Relaxed surfaces of LaTa7O19 (P-6c2)

Miller indices refer to the conventional cell with roughly a = 6.2 Å, c = 20.0 Å. A slab's termination, or an adsorbate's site, needn't be the most stable one. Unless it was free, the lattice is the bulk crystal's, which may come from another functional.

A (0001) slab with H2O added as an adsorbate (H2La4O77Ta28), relaxed in r2SCAN with the first 29 atoms held:
111
Lattice="6.2429 0 0 0 10.813 0 0 0 35.6686" pbc="T T F"
O 5.282 9.438 6.393
O 1.776 10.764 6.431
O 2.446 6.571 6.578
O 6.16 3.576 7.783
Ta 5.262 9.034 8.052
Ta 2.077 10.707 8.112
O 3.895 0.778 8.216
O 3.842 3.425 8.216
O 4.721 6.988 8.158
Ta 2.369 7.192 8.192
O 3.225 9.023 8.161
O 0.838 8.403 8.293
O 1.442 1.922 8.422
Ta 5.433 1.815 8.506
O 0.788 5.601 8.497
Ta 1.857 3.843 8.602
Ta 5.062 5.144 8.563
O 0.012 10.81 8.684
O 3.082 5.445 9.102
O 5.476 2.139 10.319
O 1.57 3.715 10.418
O 5.265 4.895 10.401
O 4.81 9.214 10.394
O 2.172 10.37 10.414
O 2.482 7.536 10.475
Ta 3.178 9.063 11.348
La 0.067 10.692 11.478
La 3.039 5.549 11.599
Ta 6.175 3.597 11.752
O 0.56 2.067 12.663
O 4.564 3.821 12.689
O 0.941 4.893 12.682
O 3.769 7.521 12.722
O 1.528 9.237 12.713
O 4.149 10.303 12.719
O 3.11 5.411 14.217
O 6.241 10.799 14.258
O 2.364 0.578 14.607
O 1.536 7.166 14.623
Ta 4.027 7.245 14.625
O 5.523 8.455 14.634
Ta 1.14 9.077 14.601
Ta 4.187 10.731 14.611
Ta 0.818 1.782 14.748
O 4.677 1.839 14.651
O 2.294 3.216 14.675
O 5.439 5.793 14.679
Ta 4.229 3.803 14.794
Ta 1.144 5.207 14.797
O 6.223 3.592 14.88
O 3.128 9.033 14.923
O 3.742 6.975 16.549
O 1.038 9.468 16.536
O 0.637 1.593 16.592
O 4.16 4.033 16.629
O 1.409 5.179 16.62
O 4.52 10.612 16.555
O 3.095 8.995 18.25
O 0.003 3.629 18.251
Ta 3.943 7.189 18.382
Ta 1.105 9.202 18.366
Ta 4.254 10.61 18.4
O 2.317 0.401 18.495
Ta 0.9 1.831 18.507
O 2.395 3.049 18.541
O 5.479 5.97 18.532
O 1.54 7.238 18.492
O 5.419 8.615 18.461
O 4.666 1.77 18.568
Ta 4.255 3.681 18.569
Ta 1.063 5.325 18.559
O 6.238 0.007 18.942
O 3.11 5.392 18.891
O 0.641 2.138 20.435
O 3.698 7.458 20.444
O 4.645 3.878 20.469
O 1.015 4.924 20.461
O 1.445 9.192 20.466
O 4.091 10.256 20.47
La 6.159 0.101 21.528
Ta 3.034 8.916 21.451
Ta 0.037 3.596 21.741
La 3.113 5.379 21.712
O 5.597 2.113 22.66
O 4.774 9.12 22.718
O 2.175 10.379 22.707
O 1.646 3.796 22.763
O 5.252 4.921 22.802
O 2.502 7.615 22.828
O 0.012 0.043 24.075
O 3.137 5.415 24.347
Ta 5.03 9.263 24.522
Ta 2.005 10.583 24.537
O 3.973 0.262 24.59
O 0.71 6.167 24.681
O 4.618 7.328 24.75
O 3.933 2.97 24.767
Ta 5.24 5.343 24.778
Ta 5.497 1.785 24.94
O 0.101 3.629 24.939
Ta 2.321 7.245 24.89
O 0.79 8.833 24.932
O 1.613 1.612 24.984
Ta 2.153 3.638 24.96
O 3.127 9.079 25.309
O 5.538 1.284 26.597
O 2.219 4.176 26.629
O 4.838 5.16 26.585
O 2.416 6.812 26.69
H 2.255 5.89 27.007
H 4.172 4.648 27.068

A (0001) slab with NH3 added as an adsorbate (H3La4NO76Ta28), relaxed in r2SCAN with the first 29 atoms held:
112
Lattice="6.2429 0 0 0 10.813 0 0 0 35.6686" pbc="T T F"
O 5.282 9.438 6.393
O 1.776 10.764 6.431
O 2.446 6.571 6.578
O 6.16 3.576 7.783
Ta 5.262 9.034 8.052
Ta 2.077 10.707 8.112
O 3.895 0.778 8.216
O 3.842 3.425 8.216
O 4.721 6.988 8.158
Ta 2.369 7.192 8.192
O 3.225 9.023 8.161
O 0.838 8.403 8.293
O 1.442 1.922 8.422
Ta 5.433 1.815 8.506
O 0.788 5.601 8.497
Ta 1.857 3.843 8.602
Ta 5.062 5.144 8.563
O 0.012 10.81 8.684
O 3.082 5.445 9.102
O 5.476 2.139 10.319
O 1.57 3.715 10.418
O 5.265 4.895 10.401
O 4.81 9.214 10.394
O 2.172 10.37 10.414
O 2.482 7.536 10.475
Ta 3.178 9.063 11.348
La 0.067 10.692 11.478
La 3.039 5.549 11.599
Ta 6.175 3.597 11.752
O 0.553 2.07 12.665
O 4.563 3.827 12.691
O 0.94 4.893 12.685
O 3.771 7.526 12.723
O 1.531 9.24 12.716
O 4.149 10.317 12.705
O 3.107 5.419 14.219
O 6.236 10.802 14.261
O 2.36 0.59 14.601
O 1.546 7.171 14.631
Ta 4.022 7.251 14.625
O 5.528 8.446 14.624
Ta 1.135 9.08 14.606
Ta 4.174 10.746 14.584
O 4.676 1.848 14.654
O 2.289 3.228 14.686
O 5.435 5.797 14.681
Ta 0.805 1.788 14.767
Ta 4.225 3.815 14.795
Ta 1.143 5.21 14.806
O 6.218 3.599 14.891
O 3.131 9.042 14.916
O 1.044 9.457 16.544
O 4.533 10.6 16.525
O 0.638 1.59 16.599
O 4.155 4.058 16.628
O 1.407 5.197 16.631
O 3.757 6.991 16.566
O 0.007 3.632 18.248
O 3.101 9.005 18.27
Ta 4.266 10.618 18.348
Ta 3.935 7.196 18.395
Ta 1.108 9.218 18.383
O 2.316 0.398 18.477
Ta 0.898 1.838 18.54
O 4.664 1.766 18.518
O 1.559 7.249 18.524
O 5.416 8.628 18.473
O 2.4 3.048 18.554
Ta 4.256 3.67 18.561
Ta 1.058 5.333 18.576
O 5.485 5.989 18.56
O 6.228 0.011 18.942
O 3.119 5.397 18.919
O 0.627 2.108 20.447
O 4.646 3.815 20.453
O 1.017 4.897 20.458
O 3.709 7.492 20.494
O 1.451 9.257 20.48
O 4.071 10.317 20.452
Ta 3.095 9.015 21.411
La 6.139 0.115 21.583
La 3.18 5.285 21.655
Ta 0.049 3.641 21.81
O 5.618 2.114 22.724
O 5.278 4.951 22.742
O 2.125 10.36 22.747
O 1.678 3.807 22.767
O 2.326 7.53 22.777
O 4.598 9.207 22.773
O 6.176 0.039 24.173
O 3.104 5.409 24.448
Ta 2.261 7.232 24.587
Ta 1.941 10.562 24.57
O 4.538 7.329 24.697
Ta 4.975 9.238 24.663
O 3.885 0.22 24.762
O 0.735 8.775 24.805
O 3.948 3.035 24.85
O 0.743 6.171 24.915
O 1.58 1.608 24.992
Ta 5.469 1.824 24.981
O 0.078 3.639 24.992
Ta 5.156 5.309 25.022
Ta 2.111 3.646 25.087
O 2.976 8.969 25.362
O 5.557 1.336 26.661
O 4.873 5.419 26.711
O 2.135 4.046 26.752
N 5.217 9.472 26.916
H 5.365 10.494 27.09
H 5.989 8.949 27.314
H 4.38 9.189 27.416

A (0001) slab with NH3 added as an adsorbate (H3La4NO76Ta28), relaxed in r2SCAN with the first 29 atoms held:
112
Lattice="6.2429 0 0 0 10.813 0 0 0 35.6686" pbc="T T F"
O 5.282 9.438 6.393
O 1.776 10.764 6.431
O 2.446 6.571 6.578
O 6.16 3.576 7.783
Ta 5.262 9.034 8.052
Ta 2.077 10.707 8.112
O 3.895 0.778 8.216
O 3.842 3.425 8.216
O 4.721 6.988 8.158
Ta 2.369 7.192 8.192
O 3.225 9.023 8.161
O 0.838 8.403 8.293
O 1.442 1.922 8.422
Ta 5.433 1.815 8.506
O 0.788 5.601 8.497
Ta 1.857 3.843 8.602
Ta 5.062 5.144 8.563
O 0.012 10.81 8.684
O 3.082 5.445 9.102
O 5.476 2.139 10.319
O 1.57 3.715 10.418
O 5.265 4.895 10.401
O 4.81 9.214 10.394
O 2.172 10.37 10.414
O 2.482 7.536 10.475
Ta 3.178 9.063 11.348
La 0.067 10.692 11.478
La 3.039 5.549 11.599
Ta 6.175 3.597 11.752
O 0.555 2.068 12.664
O 4.563 3.825 12.691
O 0.941 4.893 12.684
O 3.77 7.524 12.723
O 1.528 9.237 12.712
O 4.148 10.311 12.712
O 3.108 5.415 14.22
O 6.237 10.8 14.26
O 2.361 0.584 14.603
O 1.541 7.169 14.625
Ta 4.025 7.247 14.624
O 5.525 8.45 14.628
Ta 1.138 9.077 14.599
Ta 4.179 10.739 14.596
O 4.676 1.843 14.654
O 2.29 3.222 14.684
O 5.437 5.796 14.68
Ta 0.809 1.784 14.763
Ta 4.226 3.81 14.797
Ta 1.144 5.206 14.803
O 6.219 3.595 14.885
O 3.129 9.037 14.92
O 1.038 9.464 16.536
O 4.521 10.607 16.544
O 0.635 1.59 16.597
O 4.16 4.047 16.629
O 1.405 5.191 16.627
O 3.752 6.984 16.559
O 0.004 3.633 18.249
O 3.095 8.999 18.266
Ta 3.934 7.19 18.389
Ta 1.103 9.212 18.366
Ta 4.258 10.612 18.374
O 2.313 0.394 18.491
Ta 0.899 1.84 18.532
O 2.399 3.047 18.539
O 1.549 7.245 18.502
O 5.413 8.624 18.47
O 4.663 1.766 18.551
Ta 4.255 3.674 18.57
Ta 1.059 5.33 18.571
O 5.482 5.984 18.557
O 6.231 0.009 18.944
O 3.113 5.394 18.902
O 0.641 2.133 20.439
O 4.644 3.846 20.461
O 1.027 4.912 20.463
O 3.685 7.467 20.475
O 1.441 9.21 20.471
O 4.072 10.28 20.476
Ta 3.045 8.965 21.423
La 6.157 0.138 21.543
La 3.17 5.335 21.698
Ta 0.043 3.658 21.801
O 5.607 2.134 22.69
O 5.277 4.964 22.75
O 4.738 9.133 22.722
O 2.155 10.35 22.723
O 1.673 3.824 22.791
O 2.459 7.612 22.864
O 6.234 0.041 24.064
O 3.132 5.422 24.459
Ta 4.996 9.261 24.53
O 3.939 0.265 24.601
Ta 1.976 10.583 24.552
O 0.735 6.177 24.804
Ta 2.279 7.24 24.754
O 4.593 7.352 24.754
O 3.956 3.027 24.877
O 1.608 1.613 24.983
Ta 5.485 1.785 24.953
O 0.084 3.624 24.976
Ta 2.128 3.637 25.035
Ta 5.183 5.304 24.993
O 0.758 8.832 24.962
O 3.082 9.068 25.335
O 5.577 1.181 26.578
O 2.093 4.107 26.7
O 4.958 5.408 26.708
N 2.536 6.811 26.944
H 2.067 5.92 27.16
H 3.521 6.607 27.156
H 2.201 7.534 27.571

A (0001) slab with NH3 added as an adsorbate (H3La4NO76Ta28), relaxed in r2SCAN with the first 29 atoms held:
112
Lattice="6.2429 0 0 0 10.813 0 0 0 35.6686" pbc="T T F"
O 5.282 9.438 6.393
O 1.776 10.764 6.431
O 2.446 6.571 6.578
O 6.16 3.576 7.783
Ta 5.262 9.034 8.052
Ta 2.077 10.707 8.112
O 3.895 0.778 8.216
O 3.842 3.425 8.216
O 4.721 6.988 8.158
Ta 2.369 7.192 8.192
O 3.225 9.023 8.161
O 0.838 8.403 8.293
O 1.442 1.922 8.422
Ta 5.433 1.815 8.506
O 0.788 5.601 8.497
Ta 1.857 3.843 8.602
Ta 5.062 5.144 8.563
O 0.012 10.81 8.684
O 3.082 5.445 9.102
O 5.476 2.139 10.319
O 1.57 3.715 10.418
O 5.265 4.895 10.401
O 4.81 9.214 10.394
O 2.172 10.37 10.414
O 2.482 7.536 10.475
Ta 3.178 9.063 11.348
La 0.067 10.692 11.478
La 3.039 5.549 11.599
Ta 6.175 3.597 11.752
O 0.557 2.068 12.663
O 4.561 3.822 12.689
O 0.94 4.894 12.682
O 3.77 7.521 12.721
O 1.527 9.237 12.712
O 4.148 10.303 12.718
O 3.108 5.411 14.216
O 6.238 10.799 14.259
O 2.36 0.577 14.608
O 4.673 1.84 14.649
O 1.536 7.166 14.624
Ta 4.026 7.245 14.622
O 5.522 8.453 14.631
Ta 1.138 9.078 14.601
Ta 4.183 10.731 14.609
O 2.293 3.217 14.679
O 5.438 5.794 14.676
Ta 0.813 1.781 14.757
Ta 4.226 3.803 14.788
Ta 1.143 5.207 14.799
O 6.22 3.593 14.88
O 3.127 9.032 14.922
O 3.746 6.972 16.549
O 1.036 9.468 16.534
O 0.629 1.595 16.594
O 4.16 4.038 16.626
O 1.406 5.182 16.624
O 4.515 10.611 16.552
O 6.242 3.632 18.251
O 3.09 8.996 18.252
Ta 3.944 7.19 18.379
Ta 1.096 9.198 18.365
Ta 4.242 10.618 18.396
O 2.314 0.41 18.491
Ta 0.896 1.837 18.521
O 2.389 3.066 18.536
O 5.48 5.963 18.547
O 1.539 7.233 18.49
O 5.417 8.607 18.458
O 4.654 1.777 18.565
Ta 4.251 3.689 18.556
Ta 1.069 5.317 18.565
O 6.229 0.008 18.932
O 3.115 5.395 18.895
O 0.632 2.139 20.43
O 3.69 7.459 20.445
O 4.647 3.872 20.472
O 1.038 4.916 20.475
O 1.427 9.192 20.458
O 4.076 10.265 20.462
Ta 3.019 8.92 21.439
La 6.139 0.126 21.514
La 3.153 5.405 21.729
Ta 6.239 3.658 21.751
O 5.607 2.147 22.673
O 4.754 9.129 22.696
O 2.151 10.398 22.671
O 1.659 3.814 22.812
O 5.276 4.946 22.781
O 2.498 7.642 22.838
O 6.227 0.064 24.058
O 3.11 5.421 24.361
Ta 5.001 9.266 24.499
Ta 1.982 10.591 24.493
O 3.937 0.303 24.55
O 3.881 3 24.756
Ta 2.094 3.629 24.84
O 4.629 7.357 24.794
O 1.585 1.651 24.91
Ta 5.465 1.786 24.922
O 0.716 6.151 24.873
Ta 2.234 7.246 24.9
O 0.757 8.852 24.864
O 0.079 3.632 25.01
Ta 5.141 5.353 24.961
O 3.096 9.112 25.273
O 5.536 1.238 26.566
O 2.218 4.132 26.643
O 4.741 5.172 26.645
N 2.4 7.064 26.832
H 3.105 4.427 26.955
H 1.923 6.321 27.33
H 3.074 7.518 27.431
